Relaxed point defects in ScCuMg2O4 (P-3m1)

Each is one defect in a periodic cell, named by the atoms that it adds and removes. Nearby atoms may have rearranged, and its site needn't be the most stable one. Unless it was free, the lattice is the bulk crystal's, which may come from another functional.

O in place of one Sc atom (Cu9Mg18O37Sc8, charge -3), loosely relaxed in r2SCAN:
72
Lattice="9.7053 0 0 4.8526 8.405 0 0 0 10.8079" pbc="T T T"
Sc 6.583 0.108 0.022
O 6.41 2.056 1.048
O 4.848 4.719 1.044
O 11.355 4.744 0.969
O 8.118 4.757 0.971
O 9.737 7.529 1.005
O 3.253 1.94 1.066
O 9.725 2.324 1.094
O 6.71 7.405 1.115
O 12.562 7.122 1.301
O 8.198 0.151 1.422
Mg 9.71 1.705 2.866
Mg 6.522 1.766 2.93
Mg 8.145 4.554 2.875
Mg 11.351 4.584 2.88
Mg 9.728 7.397 2.912
Mg 3.271 1.816 2.977
Mg 4.89 4.599 2.957
Mg 6.549 7.38 2.987
Mg 12.973 7.437 3.162
O 1.622 2.714 3.525
O 8.125 2.699 3.533
O 6.535 5.49 3.541
O 9.738 5.525 3.5
O 4.903 2.731 3.567
O 3.261 5.496 3.591
O 11.282 8.339 3.62
O 8.149 8.356 3.574
O 4.964 8.299 3.66
Cu 1.626 2.768 5.345
Cu 8.105 2.788 5.349
Cu 9.731 5.574 5.334
Cu 3.315 -0.001 5.398
Cu 4.899 2.751 5.399
Cu 3.243 5.493 5.405
Cu 6.532 5.515 5.367
Cu 11.224 8.402 5.424
Cu 4.967 8.384 5.467
O 3.276 0.014 7.222
O 6.469 0.008 7.234
O 1.633 2.808 7.173
O 4.881 2.795 7.238
O 8.108 2.826 7.171
O 3.246 5.59 7.226
O 6.502 5.601 7.192
O 9.73 5.622 7.169
O 0.026 0.009 7.287
Mg 9.726 3.751 7.748
Mg 1.651 0.948 7.828
Mg 8.095 0.956 7.8
Mg 3.25 3.715 7.802
Mg 6.499 3.739 7.83
Mg 4.878 6.529 7.813
Mg 8.111 6.547 7.781
Mg 11.341 6.549 7.792
Mg 4.876 0.941 7.885
O 7.819 1.17 9.635
O 1.876 1.123 9.676
O 3.251 3.779 9.712
O 6.464 3.825 9.735
O 9.727 3.827 9.655
O 4.857 6.372 9.684
O 8.12 6.602 9.691
O 11.364 6.615 9.7
O 4.889 0.989 9.793
Sc 3.297 5.613 10.679
Sc 3.184 0.058 10.806
Sc 8.13 2.833 10.757
Sc 11.298 2.799 10.768
Sc 4.878 2.86 10.773
Sc 6.457 5.739 10.793
Sc 9.737 5.678 10.774

O in place of one Sc atom (Cu9Mg18O37Sc8, charge -5), loosely relaxed in r2SCAN:
72
Lattice="9.7053 0 0 4.8526 8.405 0 0 0 10.8079" pbc="T T T"
Sc 4.85 2.757 0.044
Sc 6.455 5.638 0.031
Sc 12.95 5.639 0.03
Sc 9.705 5.627 0.138
Sc 8.056 8.383 0.135
Sc 11.354 8.384 0.128
O 9.705 2.117 1.013
O 8.079 4.644 1.05
O 3.248 1.88 1.136
O 6.457 1.879 1.132
O 4.85 4.635 1.126
O 11.331 4.648 1.05
O 6.675 7.29 1.2
O 12.744 7.301 1.188
O 9.711 7.478 1.188
Mg 9.71 1.837 2.856
Mg 8.085 4.617 2.932
Mg 11.329 4.618 2.932
Mg 3.235 1.841 3.015
Mg 6.478 1.84 3.012
Mg 4.856 4.624 3.022
Mg 6.486 7.419 3.041
Mg 12.935 7.421 3.03
Mg 9.71 7.444 3.073
O 1.603 2.76 3.541
O 8.109 2.759 3.54
O 4.857 8.388 3.522
O 4.856 2.761 3.638
O 3.23 5.538 3.625
O 6.481 5.535 3.633
O 9.706 5.548 3.572
O 11.33 8.387 3.646
O 8.092 8.388 3.65
Cu 4.854 8.327 5.348
Cu 1.675 2.824 5.353
Cu 8.034 2.826 5.352
Cu 3.198 5.537 5.448
Cu 9.703 5.535 5.411
Cu 4.857 2.723 5.471
Cu 6.513 5.534 5.457
Cu 8.098 8.397 5.477
Cu 11.324 8.395 5.473
O 1.708 2.835 7.141
O 8.001 2.837 7.139
O 4.854 8.272 7.146
O 9.705 5.548 7.232
O 4.856 2.735 7.303
O 3.221 5.565 7.267
O 6.488 5.567 7.275
O 8.074 8.385 7.282
O 11.346 8.38 7.277
Mg 9.706 3.583 7.885
Mg 3.261 3.702 7.879
Mg 6.449 3.702 7.883
Mg 4.853 6.483 7.865
Mg 8.104 6.511 7.893
Mg 11.31 6.508 7.888
Mg 4.861 0.876 7.999
Mg 1.457 0.984 7.954
Mg 8.252 0.987 7.954
O 9.706 1.917 8.969
O 2.195 0.989 9.673
O 7.488 1.01 9.66
O 9.703 4.134 9.726
O 4.852 6.257 9.721
O 3.241 3.72 9.778
O 6.459 3.726 9.781
O 8.093 6.552 9.799
O 11.318 6.554 9.793
O 4.847 0.898 9.906
Sc 8.231 2.671 10.534
Sc 11.176 2.665 10.527

O in place of one Sc atom (Cu9Mg18O37Sc8, charge -4, atomic moments summing to 0.9 μB), loosely relaxed in r2SCAN:
72
Lattice="9.7053 0 0 4.8526 8.405 0 0 0 10.8079" pbc="T T T"
Sc 4.753 2.786 0.037
Sc 6.353 5.675 0.033
Sc 12.886 5.657 0.004
Sc 6.456 0.008 0.078
Sc 9.629 5.619 0.079
Sc 8.008 8.367 0.136
O 11.244 4.646 0.993
O 3.151 1.878 1.112
O 9.625 2.138 1.071
O 4.759 4.66 1.122
O 7.994 4.688 1.09
O 9.656 7.482 1.137
O 6.374 1.901 1.163
O 6.605 7.343 1.179
O 12.652 7.321 1.151
Mg 9.695 1.849 2.918
Mg 11.313 4.635 2.889
Mg 3.221 1.848 3.007
Mg 4.839 4.64 3.027
Mg 8.075 4.635 2.984
Mg 6.477 7.431 3.042
Mg 9.72 7.448 3.04
Mg 12.924 7.437 2.993
Mg 6.458 1.853 3.056
O 11.307 2.789 3.525
O 14.545 8.388 3.526
O 4.832 2.777 3.641
O 8.087 2.774 3.591
O 6.461 5.552 3.642
O 9.709 5.563 3.567
O 12.91 5.558 3.585
O 8.1 8.389 3.622
O 11.325 8.392 3.641
Cu 1.704 2.869 5.331
Cu 8.093 2.779 5.415
Cu 3.205 5.537 5.412
Cu 9.752 5.52 5.41
Cu 4.852 8.311 5.352
Cu 8.191 8.361 5.446
Cu 4.887 2.74 5.477
Cu 6.53 5.501 5.468
Cu 11.4 8.393 5.472
O 1.781 2.829 7.119
O 8.137 2.759 7.219
O 3.283 5.547 7.236
O 9.778 5.511 7.239
O 4.951 8.255 7.152
O 4.94 2.729 7.311
O 6.56 5.51 7.291
O 8.21 8.343 7.256
O 11.465 8.367 7.286
Mg 1.648 0.939 7.767
Mg 4.92 6.446 7.839
Mg 11.378 6.492 7.845
Mg 6.558 3.644 7.933
Mg 9.803 3.572 7.888
Mg 3.335 3.695 7.872
Mg 8.172 6.47 7.885
Mg 4.98 0.867 7.975
Mg 8.349 0.92 8.015
O 9.957 1.799 9.037
O 2.129 1.003 9.596
O 7.514 1.143 9.686
O 9.486 4.011 9.74
O 4.776 6.298 9.707
O 3.158 3.728 9.771
O 6.353 3.764 9.831
O 8.029 6.561 9.795
O 11.238 6.562 9.755
O 4.783 0.922 9.881
Sc 11.123 2.683 10.623
Sc 8.034 2.765 10.781

Cu in place of one O atom (Cu10Mg18O35Sc9, charge +1), relaxed in r2SCAN:
72
Lattice="9.7053 0 0 4.8526 8.405 0 0 0 10.8079" pbc="T T T"
Sc 1.619 2.793 0.003
Sc 8.085 2.794 0.002
O 3.243 1.866 1.042
O 6.462 1.863 1.039
O 4.852 4.673 1.013
O 8.079 4.672 1.034
O 11.327 4.672 1.031
O 6.455 7.467 1.036
O 9.705 7.462 1.039
O 12.953 7.468 1.034
O 9.704 1.831 1.077
Mg 4.853 4.638 2.939
Mg 6.572 7.471 2.95
Mg 12.83 7.462 2.945
Mg 3.253 1.879 2.987
Mg 6.455 1.875 2.985
Mg 9.706 1.919 3.009
Mg 8.098 4.665 2.969
Mg 11.302 4.666 2.964
Mg 9.703 7.471 2.987
O 3.262 0.022 3.559
O 6.441 0.019 3.559
O 1.634 2.812 3.556
O 4.855 2.813 3.567
O 8.073 2.808 3.552
O 3.231 5.581 3.566
O 6.467 5.591 3.569
O 9.701 5.602 3.56
Cu 4.841 6.889 4.656
Cu 9.743 0.59 5.35
Cu 3.219 0.015 5.403
Cu 6.482 0.011 5.402
Cu 8.122 2.747 5.391
Cu 4.855 2.803 5.404
Cu 11.286 2.752 5.395
Cu 6.617 5.498 5.418
Cu 12.788 5.485 5.416
Cu 9.703 5.587 5.4
O 9.712 0.043 7.229
O 1.614 2.786 7.228
O 4.853 2.79 7.237
O 8.091 2.786 7.226
O 6.49 5.579 7.241
O 9.704 5.584 7.235
O 12.92 5.577 7.238
O 8.087 8.395 7.239
O 11.328 8.394 7.238
Mg 4.853 6.56 7.747
Mg 1.626 0.923 7.824
Mg 4.855 0.92 7.794
Mg 8.086 0.921 7.816
Mg 3.235 3.71 7.811
Mg 6.471 3.711 7.81
Mg 9.703 3.718 7.815
Mg 8.096 6.534 7.81
Mg 11.313 6.532 7.808
O 4.852 6.537 9.722
O 1.626 0.937 9.769
O 4.852 0.928 9.752
O 8.08 0.937 9.765
O 3.225 3.721 9.755
O 6.479 3.721 9.755
O 9.705 3.717 9.768
O 8.089 6.539 9.758
O 11.32 6.536 9.756
Sc 3.242 0.002 10.796
Sc 6.462 0 10.791
Sc 4.851 2.795 10.79
Sc 3.237 5.594 10.765
Sc 6.466 5.594 10.766
Sc 9.703 5.596 10.793
Sc 4.852 8.401 10.762

Cu in place of one O atom (Cu10Mg18O35Sc9, charge +3), loosely relaxed in r2SCAN:
72
Lattice="9.7053 0 0 4.8526 8.405 0 0 0 10.8079" pbc="T T T"
Sc 4.866 2.83 0.048
Sc 6.505 5.628 0.031
Sc 3.257 5.615 0.054
O 3.219 1.915 1.006
O 8.11 4.629 0.981
O 11.345 4.645 1.008
O 4.873 4.692 1.043
O 6.441 7.517 0.983
O 9.738 7.498 1.022
O 6.58 1.956 1.087
O 13.072 7.564 1.095
Cu 8.151 0.996 1.74
Mg 3.181 1.854 2.972
Mg 8.085 4.639 2.955
Mg 11.287 4.632 2.975
Mg 4.844 4.67 3.007
Mg 6.46 7.464 2.96
Mg 9.688 7.456 3.006
Mg 6.325 1.908 3.142
Mg 12.918 7.342 3.146
O 6.477 0.003 3.542
O 6.478 5.592 3.502
O 9.687 5.578 3.536
O 8.065 8.402 3.536
O 1.624 2.806 3.608
O 4.738 2.827 3.566
O 8.04 2.756 3.563
O 3.198 5.505 3.567
O 4.823 8.349 3.607
Mg 9.72 1.853 3.845
Cu 6.515 5.617 5.346
Cu 3.227 -0.001 5.387
Cu 6.474 0.004 5.401
Cu 4.758 2.825 5.404
Cu 7.927 2.867 5.44
Cu 3.202 5.522 5.405
Cu 9.696 5.593 5.388
Cu 1.803 2.914 5.46
Cu 4.856 8.22 5.471
O 3.243 0.012 7.234
O 6.479 0.01 7.247
O 4.849 2.806 7.231
O 6.497 5.62 7.185
O 9.715 5.611 7.235
O 12.938 5.609 7.234
O 1.658 2.83 7.294
O 8.073 2.824 7.278
O 4.866 8.382 7.306
Mg 6.438 3.771 7.737
Mg 4.868 6.49 7.749
Mg 1.637 0.949 7.772
Mg 4.856 0.946 7.78
Mg 8.095 0.941 7.775
Mg 9.721 3.749 7.767
Mg 3.275 3.765 7.789
Mg 8.099 6.549 7.783
Mg 11.33 6.543 7.784
O 6.416 3.788 9.708
O 4.863 6.477 9.72
O 1.596 0.998 9.776
O 4.882 0.977 9.772
O 8.147 0.981 9.784
O 9.739 3.696 9.774
O 3.316 3.797 9.75
O 8.105 6.556 9.768
O 11.37 6.559 9.777
Sc 7.981 2.942 10.534
Sc 4.914 8.264 10.537
Sc 1.791 2.911 10.633
Sc 11.277 8.393 10.703
Sc 3.25 0.016 10.804
Sc 9.719 5.623 10.802

Cu in place of one O atom (Cu10Mg18O35Sc9, charge -1), loosely relaxed in r2SCAN:
72
Lattice="9.7053 0 0 4.8526 8.405 0 0 0 10.8079" pbc="T T T"
Sc 3.257 0 -0.001
Sc 1.619 2.791 0.068
Sc 8.089 2.791 0.063
O 6.459 7.463 0.882
O 12.957 7.466 0.869
O 9.707 1.807 1.024
O 4.851 4.665 1.019
O 8.095 4.682 1.034
O 11.32 4.686 1.033
O 9.708 7.45 1.048
O 3.28 1.872 1.067
O 6.429 1.872 1.06
Mg 6.484 7.373 2.802
Mg 12.915 7.37 2.78
Mg 3.243 1.834 3.006
Mg 6.466 1.833 3
Mg 8.132 4.59 2.976
Mg 11.284 4.595 2.974
Mg 4.856 4.657 2.967
Mg 9.705 7.436 3.011
Mg 9.706 1.658 3.062
O 1.601 2.737 3.518
O 8.106 2.733 3.522
O 6.527 5.522 3.497
O 12.891 5.524 3.502
O 8.05 8.352 3.5
O 11.361 8.351 3.492
O 4.855 2.785 3.569
O 9.707 5.565 3.562
Cu 4.82 7.676 4.573
Cu 6.443 5.701 5.33
Cu 12.965 5.693 5.336
Cu 11.575 8.391 5.346
Cu 8.119 2.739 5.391
Cu 1.602 2.772 5.386
Cu 4.85 2.835 5.401
Cu 9.711 5.565 5.398
Cu 7.867 8.396 5.353
Cu 9.739 0.988 5.924
O 3.24 0.03 7.203
O 6.478 0.028 7.199
O 4.854 2.843 7.238
O 11.361 2.893 7.248
O 9.704 5.617 7.232
O 6.458 5.672 7.178
O 12.953 5.669 7.183
O 8.053 2.89 7.254
Mg 4.854 6.661 7.717
Mg 4.861 0.955 7.761
Mg 3.26 3.816 7.801
Mg 6.449 3.817 7.8
Mg 9.706 3.751 7.829
Mg 8.088 6.572 7.771
Mg 11.32 6.571 7.768
Mg 1.715 1.03 7.885
Mg 8.009 1.024 7.87
O 9.716 0.146 8.01
O 4.854 0.932 9.725
O 3.232 3.727 9.746
O 6.475 3.728 9.748
O 4.856 6.397 9.688
O 8.111 6.53 9.718
O 11.298 6.527 9.714
O 1.765 1.026 9.808
O 7.948 1.026 9.798
O 9.71 3.711 9.779
Sc 9.706 0.003 10.427
Sc 3.238 5.59 10.749
Sc 6.452 0 10.798
Sc 4.852 2.799 10.784
Sc 6.469 5.59 10.757
Sc 9.705 5.593 10.771

Cu in place of one O atom (Cu10Mg18O35Sc9, charge -3), loosely relaxed in r2SCAN:
72
Lattice="9.7053 0 0 4.8526 8.405 0 0 0 10.8079" pbc="T T T"
Sc 8.077 2.827 0.002
Sc 6.486 0.009 0.072
Sc 3.254 5.614 0.073
O 9.725 1.863 0.866
O 6.476 7.49 0.866
O 3.246 1.872 1.02
O 8.135 4.7 1.026
O 11.306 4.673 1.026
O 9.697 7.459 1.03
O 12.991 7.502 1.012
O 6.434 1.898 1.075
O 4.864 4.624 1.075
Mg 9.761 1.987 2.815
Mg 6.595 7.455 2.812
Mg 3.254 1.881 2.965
Mg 6.541 1.921 3.035
Mg 4.932 4.701 3.036
Mg 8.145 4.703 3.019
Mg 11.395 4.76 2.971
Mg 9.818 7.495 2.974
Mg 13.178 7.602 3.056
O 3.362 0.013 3.474
O 6.564 0.021 3.507
O 1.696 2.915 3.467
O 8.151 2.86 3.461
O 6.551 5.627 3.465
O 3.297 5.668 3.5
O 4.87 2.809 3.577
O 9.777 5.649 3.559
Cu 0.605 0.348 4.494
Cu 8.59 1.915 5.346
Cu 11.206 2.677 5.321
Cu 5.924 6.468 5.339
Cu 7.93 8.37 5.324
Cu 6.58 0.019 5.4
Cu 4.766 2.751 5.405
Cu 3.312 5.695 5.4
Cu 9.817 5.674 5.396
Cu 13.768 7.956 5.923
O 4.794 2.767 7.244
O 8.034 2.809 7.224
O 11.268 2.763 7.2
O 6.443 5.559 7.224
O 9.7 5.605 7.227
O 8.02 8.382 7.196
O 12.859 5.519 7.284
O 11.215 8.38 7.279
Mg 1.486 0.865 7.686
Mg 6.446 3.725 7.749
Mg 9.64 3.711 7.737
Mg 8.027 6.496 7.736
Mg 4.762 0.904 7.807
Mg 7.978 0.981 7.849
Mg 3.164 3.673 7.809
Mg 4.83 6.423 7.845
Mg 11.306 6.528 7.838
O 14.444 8.342 8.197
O 1.771 1.024 9.684
O 6.458 3.729 9.748
O 9.716 3.766 9.707
O 8.118 6.534 9.705
O 4.867 0.938 9.754
O 7.904 1.037 9.809
O 3.246 3.746 9.757
O 4.847 6.331 9.806
O 11.348 6.553 9.784
Sc 14.554 8.403 10.375
Sc 3.245 0.013 10.75
Sc 1.635 2.804 10.75
Sc 4.855 2.805 10.796
Sc 6.482 5.584 10.807
Sc 9.713 5.609 10.757

Cu in place of one O atom (Cu10Mg18O35Sc9, charge +2, atomic moments summing to 0.5 μB), loosely relaxed in r2SCAN:
72
Lattice="9.7053 0 0 4.8526 8.405 0 0 0 10.8079" pbc="T T T"
Sc 4.865 2.809 0.048
Sc 3.244 5.616 0.048
Sc 6.481 5.613 0.021
O 3.226 1.89 1.033
O 8.086 4.64 0.979
O 11.332 4.657 1.032
O 6.441 7.489 0.979
O 9.717 7.482 1.034
O 6.568 1.883 1.068
O 4.858 4.677 1.051
O 13 7.555 1.068
Cu 8.457 1.154 1.549
Mg 3.216 1.859 2.996
Mg 8.079 4.647 2.955
Mg 4.847 4.67 3.017
Mg 11.303 4.663 2.995
Mg 6.447 7.476 2.955
Mg 9.679 7.458 3.012
Mg 6.399 1.88 3.082
Mg 12.914 7.409 3.081
O 6.476 5.607 3.505
O 9.683 5.582 3.543
O 8.056 8.401 3.543
Mg 9.733 1.884 3.633
O 1.665 2.833 3.622
O 4.803 2.811 3.563
O 8.033 2.806 3.628
O 3.215 5.561 3.562
O 4.83 8.356 3.63
O 11.307 8.398 3.557
Cu 6.501 5.621 5.349
Cu 4.793 2.81 5.404
Cu 3.208 5.553 5.404
Cu 9.692 5.596 5.394
Cu 8.074 8.401 5.394
Cu 11.302 8.397 5.403
Cu 1.768 2.894 5.465
Cu 7.975 2.874 5.474
Cu 4.858 8.274 5.475
O 3.237 0.005 7.241
O 6.465 0.001 7.246
O 4.838 2.801 7.24
O 6.485 5.614 7.191
O 9.708 5.609 7.24
O 12.928 5.596 7.24
O 1.647 2.822 7.295
O 8.073 2.824 7.312
O 4.862 8.385 7.313
Mg 6.431 3.764 7.749
Mg 1.633 0.947 7.78
Mg 4.85 0.939 7.793
Mg 8.081 0.933 7.767
Mg 9.722 3.748 7.78
Mg 3.259 3.753 7.817
Mg 4.855 6.491 7.75
Mg 8.09 6.542 7.786
Mg 11.323 6.538 7.793
O 8.118 0.956 9.747
O 6.402 3.769 9.716
O 4.845 6.466 9.717
O 1.61 0.985 9.769
O 4.868 0.961 9.774
O 9.742 3.71 9.769
O 3.266 3.757 9.783
O 8.094 6.546 9.762
O 11.349 6.543 9.774
Sc 8.007 2.922 10.542
Sc 4.913 8.281 10.543
Sc 1.733 2.872 10.723
Sc 11.292 8.391 10.744
Sc 3.25 0.005 10.807
Sc 9.712 5.62 10.806

Cu in place of one O atom (Cu10Mg18O35Sc9, charge -2, atomic moments summing to 0.7 μB), loosely relaxed in r2SCAN:
72
Lattice="9.7053 0 0 4.8526 8.405 0 0 0 10.8079" pbc="T T T"
Sc 6.48 0.012 0.069
Sc 3.248 5.609 0.069
O 9.724 1.861 0.865
O 6.475 7.492 0.864
O 3.246 1.875 1.019
O 8.118 4.688 1.048
O 11.308 4.669 1.035
O 9.695 7.463 1.036
O 12.989 7.502 1.011
O 6.439 1.907 1.072
O 4.87 4.626 1.073
Mg 9.775 1.969 2.796
Mg 6.594 7.475 2.795
Mg 3.263 1.884 2.961
Mg 6.536 1.916 3.025
Mg 4.924 4.698 3.025
Mg 8.126 4.688 3.043
Mg 11.389 4.754 2.976
Mg 9.813 7.488 2.977
Mg 13.163 7.594 3.029
O 3.354 0.012 3.489
O 6.565 0.022 3.518
O 8.168 2.822 3.507
O 1.689 2.9 3.485
O 3.299 5.668 3.519
O 6.528 5.655 3.505
O 4.878 2.814 3.576
O 9.764 5.638 3.563
Cu 0.635 0.361 4.531
Cu 8.552 1.984 5.349
Cu 11.235 2.705 5.328
Cu 5.986 6.382 5.347
Cu 7.97 8.382 5.33
Cu 6.546 0.014 5.394
Cu 4.774 2.759 5.402
Cu 3.288 5.666 5.397
Cu 9.801 5.663 5.398
Cu 13.735 7.936 5.9
O 4.803 2.778 7.238
O 8.051 2.789 7.193
O 11.269 2.767 7.19
O 6.431 5.589 7.189
O 9.692 5.602 7.227
O 8.022 8.384 7.187
O 12.866 5.533 7.264
O 11.222 8.382 7.26
Mg 1.498 0.873 7.703
Mg 6.458 3.734 7.725
Mg 9.645 3.713 7.748
Mg 8.032 6.504 7.748
Mg 4.768 0.913 7.803
Mg 3.17 3.68 7.805
Mg 11.298 6.528 7.841
Mg 7.973 0.974 7.866
Mg 4.821 6.424 7.871
O 14.445 8.342 8.156
O 4.869 0.939 9.748
O 1.77 1.024 9.684
O 6.468 3.737 9.726
O 9.709 3.769 9.712
O 8.115 6.526 9.71
O 7.909 1.029 9.808
O 3.245 3.75 9.75
O 4.844 6.338 9.81
O 11.346 6.552 9.785
Sc 9.704 0.001 10.375
Sc 3.248 0.016 10.747
Sc 1.636 2.807 10.748
Sc 4.856 2.807 10.786
Sc 8.077 2.824 10.802
Sc 6.482 5.585 10.804
Sc 9.712 5.609 10.773

Cu in place of one O atom (Cu10Mg18O35Sc9, charge -4, atomic moments summing to 0.7 μB), loosely relaxed in r2SCAN:
72
Lattice="9.7053 0 0 4.8526 8.405 0 0 0 10.8079" pbc="T T T"
Sc 4.855 2.806 0.002
Sc 8.08 2.819 0.002
Sc 6.493 0.012 0.074
Sc 3.257 5.617 0.074
O 9.726 1.86 0.869
O 6.475 7.491 0.87
O 3.247 1.873 1.024
O 8.135 4.699 1.021
O 11.303 4.683 1.01
O 9.704 7.452 1.012
O 12.997 7.504 1.002
O 6.439 1.905 1.08
O 4.87 4.628 1.08
Mg 9.764 1.967 2.832
Mg 6.583 7.469 2.831
Mg 3.242 1.873 2.979
Mg 6.538 1.915 3.044
Mg 4.926 4.703 3.044
Mg 8.143 4.703 3.014
Mg 11.386 4.758 2.957
Mg 9.811 7.485 2.958
Mg 13.168 7.6 3.083
O 3.374 0.001 3.429
O 1.69 2.928 3.423
O 6.542 0.017 3.467
O 8.149 2.861 3.453
O 6.55 5.625 3.457
O 3.286 5.654 3.468
O 4.868 2.809 3.577
O 9.773 5.645 3.554
Cu 0.654 0.377 4.56
Cu 3.02 0 5.324
Cu 8.587 1.909 5.348
Cu 1.508 2.611 5.32
Cu 5.932 6.478 5.346
Cu 6.574 0.013 5.392
Cu 4.756 2.745 5.41
Cu 3.301 5.693 5.395
Cu 9.83 5.683 5.395
Cu 13.734 7.935 5.851
O 8.035 2.809 7.242
O 11.279 2.789 7.24
O 6.446 5.558 7.243
O 9.7 5.604 7.23
O 8.05 8.378 7.24
O 4.8 2.772 7.253
O 12.861 5.508 7.31
O 11.202 8.388 7.306
Mg 1.485 0.862 7.613
Mg 9.647 3.709 7.738
Mg 8.031 6.503 7.737
Mg 4.766 0.912 7.825
Mg 7.987 0.964 7.829
Mg 3.172 3.673 7.826
Mg 6.448 3.725 7.761
Mg 4.823 6.44 7.827
Mg 11.312 6.533 7.825
O 14.458 8.352 8.221
O 1.781 1.03 9.684
O 9.709 3.766 9.712
O 8.116 6.527 9.71
O 4.87 0.948 9.773
O 7.9 1.039 9.803
O 3.255 3.745 9.774
O 6.46 3.729 9.758
O 4.848 6.325 9.801
O 11.351 6.556 9.778
Sc 0.002 0.002 10.355
Sc 3.241 0.017 10.748
Sc 1.635 2.8 10.75
Sc 9.717 5.611 10.747
Sc 6.48 5.59 10.807

Cu in place of one Mg atom (Cu10Mg17O36Sc9, charge -1), loosely relaxed in r2SCAN:
72
Lattice="9.7053 0 0 4.8526 8.405 0 0 0 10.8079" pbc="T T T"
Sc 9.708 0.019 0.021
Sc 4.854 2.806 0
Sc 8.103 2.797 0.022
Sc 11.31 2.793 0.021
O 3.242 1.863 1.037
O 6.466 1.862 1.036
O 9.705 1.87 0.979
O 4.853 4.671 1.046
O 8.092 4.68 1.035
O 11.32 4.678 1.035
O 6.481 7.468 1.034
O 9.705 7.472 1.033
O 12.932 7.47 1.035
Mg 3.224 1.861 2.998
Mg 6.487 1.862 2.997
Mg 4.855 4.67 3.012
Mg 8.105 4.667 2.996
Mg 11.31 4.667 2.995
Mg 6.478 7.481 2.994
Mg 9.709 7.476 2.987
Mg 12.939 7.482 2.995
Cu 9.713 1.842 3.07
O 4.855 2.79 3.551
O 1.711 2.859 3.601
O 8.002 2.859 3.599
O 6.482 5.606 3.552
O 9.708 5.622 3.557
O 12.931 5.607 3.551
O 4.856 8.281 3.603
O 8.102 8.399 3.557
O 11.315 8.4 3.558
Cu 1.63 2.813 5.412
Cu 4.853 2.798 5.396
Cu 8.08 2.812 5.41
Cu 6.473 5.604 5.397
Cu 9.706 5.609 5.399
Cu 12.936 5.604 5.397
Cu 4.855 8.388 5.413
Cu 8.093 8.403 5.399
Cu 11.32 8.404 5.4
O 3.236 0 7.245
O 6.469 0.001 7.245
O 4.852 2.803 7.246
O 3.235 5.604 7.247
O 6.468 5.603 7.247
O 9.705 5.606 7.245
O 9.705 0.006 7.262
O 8.092 2.8 7.26
O 11.32 2.801 7.261
Mg 1.617 0.935 7.803
Mg 4.852 0.936 7.798
Mg 8.088 0.935 7.804
Mg 3.233 3.735 7.804
Mg 6.472 3.734 7.802
Mg 9.705 3.735 7.803
Mg 4.852 6.541 7.803
Mg 8.085 6.537 7.798
Mg 11.323 6.537 7.798
O 1.63 0.929 9.754
O 4.854 0.937 9.75
O 8.077 0.929 9.755
O 3.243 3.74 9.759
O 6.465 3.738 9.758
O 9.707 3.75 9.754
O 4.853 6.532 9.759
O 8.088 6.539 9.751
O 11.325 6.538 9.75
Sc 3.235 0.004 10.798
Sc 6.472 0.002 10.799
Sc 3.238 5.603 10.805
Sc 6.469 5.602 10.805
Sc 9.706 5.603 10.798

Mg in place of one O atom (Cu9Mg19O35Sc9, charge +2), loosely relaxed in r2SCAN:
72
Lattice="9.7053 0 0 4.8526 8.405 0 0 0 10.8079" pbc="T T T"
Sc 4.911 2.84 0.006
Sc 8.14 2.839 0.021
Sc 6.524 5.63 0.02
Sc 0.053 0.031 0.054
Sc 3.283 0.038 0.053
Sc 1.676 2.823 0.052
O 6.523 1.893 1.029
O 4.898 4.707 1.033
O 8.148 4.707 1.043
O 3.301 1.907 1.07
O 9.758 1.889 1.105
O 6.515 7.507 1.103
O 11.391 4.82 1.183
O 9.87 7.458 1.18
O 12.963 7.488 1.19
Mg 11.453 6.615 2.082
Mg 3.296 1.905 3.008
Mg 6.511 1.864 2.987
Mg 4.867 4.709 2.99
Mg 8.142 4.702 3
Mg 9.726 1.866 3.065
Mg 6.477 7.49 3.062
Mg 11.344 4.467 3.207
Mg 9.539 7.592 3.207
Mg 13.263 7.658 3.366
O 9.834 5.678 3.529
O 12.87 5.697 3.501
O 11.369 8.299 3.499
O 3.135 0.102 3.645
O 1.656 2.667 3.647
O 4.903 2.831 3.563
O 8.119 2.825 3.562
O 6.505 5.619 3.563
Cu 0.181 0.103 5.239
Cu 4.918 2.84 5.407
Cu 8.126 2.826 5.407
Cu 6.507 5.63 5.408
Cu 9.805 5.661 5.407
Cu 12.909 5.668 5.387
Cu 11.361 8.347 5.385
Cu 3.104 0.099 5.482
Cu 1.64 2.646 5.484
O 0.068 0.04 7.157
O 6.516 0.026 7.227
O 4.902 2.83 7.246
O 8.135 2.83 7.246
O 3.279 5.631 7.229
O 6.517 5.632 7.247
O 9.749 5.629 7.25
O 3.251 0.034 7.305
O 1.654 2.801 7.306
Mg 4.889 0.961 7.793
Mg 8.161 0.952 7.765
Mg 3.277 3.753 7.793
Mg 6.518 3.763 7.808
Mg 9.748 3.756 7.819
Mg 4.904 6.593 7.765
Mg 8.126 6.566 7.819
Mg 11.369 6.565 7.808
Mg 1.634 0.944 7.889
O 4.894 0.951 9.774
O 8.169 0.955 9.761
O 3.266 3.767 9.773
O 6.531 3.772 9.778
O 9.788 3.765 9.8
O 4.908 6.598 9.76
O 8.153 6.593 9.801
O 11.388 6.576 9.784
O 1.671 0.965 9.852
Sc 6.531 0.105 10.694
Sc 3.355 5.606 10.699
Sc 9.719 5.611 10.744
